Relaxed surfaces of Ni2CrWO8 (Amm2)

Miller indices refer to the conventional cell with roughly a = 6.2 Å, b = 5.6 Å, c = 8.3 Å. A slab's termination, or an adsorbate's site, needn't be the most stable one. Unless it was free, the lattice is the bulk crystal's, which may come from another functional.

A (101) slab (5 Cr, 10 Ni, 40 O and 5 W atoms), relaxed in r2SCAN with the first 22 atoms held:
60
Lattice="5.5991 0 0 0 10.3565 0 0 0 27.0041" pbc="T T F"
W 2.8 9.473 11.591
O 2.8 0.776 12.129
O 2.8 5.726 12.15
O 1.306 8.645 12.204
O 4.293 8.645 12.204
O 0 6.099 12.323
O 1.391 3.164 12.429
O 4.208 3.164 12.429
O 0 0.833 12.536
Cr 0 2.378 13.01
Ni 2.8 4.231 13.495
Ni 0 9.467 13.573
W 0 6.129 14.067
O 0 2.382 14.627
O 0 7.789 14.605
O 1.493 5.301 14.681
O 4.106 5.301 14.681
O 2.8 2.754 14.8
O 1.408 10.176 14.905
O 4.191 10.176 14.905
O 2.8 7.845 15.012
Cr 2.8 9.391 15.487
O 0 2.215 7.165
O 0 7.516 7.561
O 1.336 9.926 7.596
O 4.263 9.926 7.596
Cr 0 9.109 8.094
Ni 2.8 0.445 8.542
Ni 0 6.046 8.695
W 0 2.462 8.849
O 0 4.214 9.127
O 1.514 1.709 9.564
O 4.085 1.709 9.564
O 0 9.056 9.727
O 2.8 9.391 9.857
O 2.8 4.194 10.043
O 1.413 6.538 9.978
O 4.186 6.538 9.978
Cr 2.8 5.729 10.534
Ni 2.8 2.445 11.016
Ni 0 7.605 11.046
Ni 0 0.859 15.948
Ni 2.8 6.124 16.089
W 2.8 2.782 16.536
O 1.316 1.934 17.146
O 4.283 1.934 17.146
O 2.8 4.426 17.112
O 2.8 9.429 17.099
O 0 9.814 17.294
O 1.428 6.794 17.492
O 4.171 6.794 17.492
O 0 4.453 17.848
Cr 0 6.083 18.13
Ni 0 2.634 18.431
Ni 2.8 8.016 18.461
W 0 9.798 19.047
O 0 1.171 19.615
O 1.442 8.896 19.552
O 4.158 8.896 19.552
O 0 6.322 19.672

A (010) slab (4 Cr, 8 Ni, 32 O and 4 W atoms), relaxed in r2SCAN:
48
Lattice="6.1637 0 0 0 8.3226 0 0 0 26.1251" pbc="T T F"
O 3.081 3.901 7.337
O 0 4.542 7.589
O 1.643 1.781 8.565
O 4.52 1.781 8.564
W 3.082 2.859 8.681
Cr 0 5.477 8.84
O 1.335 6.47 8.778
O 4.828 6.47 8.778
Ni 1.471 8.316 9.104
Ni 4.692 8.316 9.103
O 3.082 3.875 10.236
O 0 4.457 10.245
O 3.082 8.223 10.227
O 0 0.217 10.356
Ni 1.513 4.157 11.539
Ni 4.651 4.157 11.538
Cr 0 1.232 11.744
O 1.308 2.172 11.672
O 4.855 2.172 11.672
O 1.674 6.129 11.659
O 4.49 6.129 11.659
W 3.082 7.145 11.719
O 3.082 3.981 12.898
O 0 4.427 13.005
O 0 0.266 13.12
O 3.082 8.142 13.227
W 3.082 2.984 14.406
Cr 0 5.393 14.381
O 1.674 1.968 14.466
O 4.49 1.968 14.466
O 1.308 6.333 14.453
O 4.855 6.333 14.453
Ni 1.513 8.318 14.587
Ni 4.651 8.318 14.587
O 0 4.378 15.769
O 0 0.295 15.88
O 3.082 4.062 15.898
O 3.082 8.036 15.889
Ni 1.471 4.155 17.021
Ni 4.692 4.155 17.022
Cr 0 1.315 17.285
O 1.335 2.308 17.347
O 4.828 2.308 17.348
W 3.082 7.02 17.444
O 1.643 5.943 17.56
O 4.52 5.943 17.561
O 0 0.381 18.536
O 3.081 8.062 18.788

A (211) slab (4 Cr, 8 Ni, 32 O and 4 W atoms), relaxed in r2SCAN with the first 24 atoms held:
48
Lattice="5.0154 0 0 -1.2355 11.1499 0 0 0 26.0565" pbc="T T F"
O 3.549 5.521 10.982
O -0.38 8.614 11.067
O 2.49 2.793 11.23
O 1.659 0.211 11.382
W 1.309 8.061 11.434
Ni 1.889 4.695 11.759
Ni 3.778 10.324 11.84
Cr 2.456 1.377 12.17
O 2.15 9.317 12.304
O 1.287 6.549 12.437
O 4.043 0.869 12.506
O 0.26 3.876 12.506
O 1.659 1.65 13.55
O 2.746 4.743 13.635
O -0.635 10.072 13.798
W 4.434 4.19 14.002
O 3.549 7.49 13.95
Ni -0.001 0.824 14.327
Ni 1.889 6.453 14.408
Cr -0.67 8.655 14.738
O 0.26 5.446 14.873
O 4.413 2.678 15.005
O 3.385 0.005 15.074
O 0.918 8.148 15.075
O 0.017 0.284 7.146
O 2.827 1.418 8.555
W 4.464 0.729 8.7
O 3.513 4.206 8.739
O -0.568 6.774 8.826
Ni 2.017 3.031 9.304
Ni 3.762 8.482 9.335
O 0.409 2.028 9.423
Cr 4.367 5.294 9.596
O 3.278 10.343 9.778
O 0.925 4.726 9.934
O 2.068 7.784 9.877
O 3.597 8.922 16.155
O 0.91 0.899 16.252
O 2.394 6.336 16.369
W 2.575 0.262 16.609
O 1.507 3.703 16.75
Ni 1.925 8.166 16.753
Ni -0.1 2.655 16.922
O 3.976 4.286 17.446
Cr 2.446 4.893 17.381
O 1.271 9.817 17.441
O 3.494 1.439 17.551
O 1.968 5.305 18.818

A (001) slab (3 Cr, 6 Ni, 24 O and 3 W atoms), relaxed in r2SCAN with the first 16 atoms held:
36
Lattice="5.5991 0 0 0 6.1637 0 0 0 27.4206" pbc="T T F"
O 2.8 1.662 11.531
O 2.8 4.502 11.531
O 0 1.301 11.728
O 0 4.863 11.728
W 2.8 3.082 12.545
O 1.306 3.082 13.576
O 4.293 3.082 13.576
Ni 0 1.492 13.73
Ni 0 4.671 13.73
O 1.408 0 13.952
O 4.191 0 13.952
Cr 2.8 0 14.93
O 0 1.662 15.693
O 0 4.502 15.693
O 2.8 1.301 15.889
O 2.8 4.863 15.889
O 0 1.672 7.248
O 0 4.476 7.236
W 0 3.078 8.226
O 1.55 3.082 9.28
O 4.049 3.082 9.28
Ni 2.8 1.54 9.602
Ni 2.8 4.623 9.602
O 1.407 0 9.784
O 4.192 0 9.784
Cr 0 0 10.75
W 0 3.082 16.719
Ni 2.8 1.487 17.825
O 1.507 3.082 17.75
O 4.092 3.082 17.75
Ni 2.8 4.676 17.825
O 1.485 0 18.143
O 4.114 0 18.143
Cr 0 0.001 19.079
O 0 1.299 19.966
O 0 4.869 19.969
